Relaxed structures: In0.1875Ga0.8125As0.25Sb0.75/Al0.75Ga0.25As0.0625Sb0.9375 on GaSb(001)

Each layer is strained to the substrate's lattice, and an alloy is one quasirandom cell.

A superlattice of the two layers (Al19As7Ga24In5Sb41), relaxed in r2SCAN:
96
Lattice="8.6394 0 0 0 8.6394 0 0 0 36.5178" pbc="T T T"
Ga 0.032 4.309 0.683
Ga 4.297 4.297 0.665
In 0.124 0.008 0.788
Ga 4.203 0.036 0.814
Sb 6.48 4.225 2.14
Sb 2.174 4.332 2.235
Sb 6.41 0.104 2.267
As 2.24 0.023 2.367
Ga 2.204 6.557 3.722
Ga 2.124 2.124 3.76
Ga 6.56 2.201 3.824
In 6.445 6.445 3.783
As 0.029 2.239 5.168
Sb 4.327 2.163 5.283
Sb 0.108 6.407 5.299
Sb 4.222 6.494 5.421
Ga 0.04 4.183 6.74
In 0.011 0.138 6.771
Ga 4.297 4.275 6.841
Ga 4.31 0.058 6.878
Sb 2.159 4.246 8.341
Sb 6.49 4.27 8.315
Sb 6.417 0.043 8.434
Sb 2.223 0.058 8.451
Ga 2.181 6.439 9.804
Ga 6.457 6.452 9.836
Ga 2.186 2.191 9.983
Ga 6.447 2.183 9.986
As 0.023 2.229 11.249
Sb 0.015 6.399 11.284
As 4.284 2.162 11.365
Sb 4.299 6.463 11.399
Ga 0.027 4.191 12.723
In 0.104 0.107 12.808
Ga 4.211 0.135 12.844
Ga 4.299 4.173 12.8
Sb 6.512 4.167 14.238
Sb 6.405 0.141 14.309
Sb 2.135 4.27 14.315
As 2.232 0.06 14.377
Ga 2.177 6.57 15.704
In 6.471 6.457 15.786
Ga 2.098 2.084 15.858
Ga 6.57 2.171 15.947
As 0.031 2.133 17.324
Sb 0.118 6.499 17.347
Sb 4.312 2.161 17.358
Sb 4.209 6.482 17.379
Al 0.045 4.205 18.744
Al 0.019 0.107 18.787
Al 4.303 0.007 18.895
Al 4.274 4.314 18.887
Sb 6.512 4.318 20.319
Sb 2.131 0.029 20.407
Sb 2.121 4.288 20.409
Sb 6.508 8.637 20.366
Al 6.485 2.171 21.896
Al 2.142 6.477 21.915
Ga 6.507 6.463 21.893
Al 2.153 2.159 21.969
Sb 4.337 6.474 23.448
Sb 4.339 2.162 23.459
Sb 8.618 2.168 23.471
Sb 8.629 6.47 23.463
Al 4.328 0.011 25.011
Al 4.325 4.305 25.014
Ga 8.63 4.321 24.993
Al 8.626 8.639 24.994
Sb 2.14 0.023 26.538
Sb 2.133 4.296 26.534
Sb 6.502 4.305 26.549
Sb 6.495 0.016 26.555
Al 2.143 6.477 28.036
Ga 6.492 6.479 28.037
Al 2.041 2.162 28.133
Ga 6.57 2.162 28.113
Sb 4.33 6.483 29.544
Sb 4.327 2.159 29.555
As 8.621 2.164 29.576
Sb 8.623 6.476 29.577
Al 8.62 0.104 31.004
Al 8.609 4.217 31.023
Al 4.341 4.324 31.072
Al 4.33 8.638 31.089
Sb 2.155 4.316 32.548
Sb 2.133 0.006 32.57
Sb 6.496 0.013 32.617
Sb 6.473 4.311 32.64
Al 2.169 2.172 34.089
Al 2.161 6.47 34.107
Al 6.455 2.148 34.192
Ga 6.474 6.497 34.167
Sb 0.038 2.219 35.628
Sb 0.015 6.419 35.647
Sb 4.263 2.127 35.698
Sb 4.299 6.517 35.723
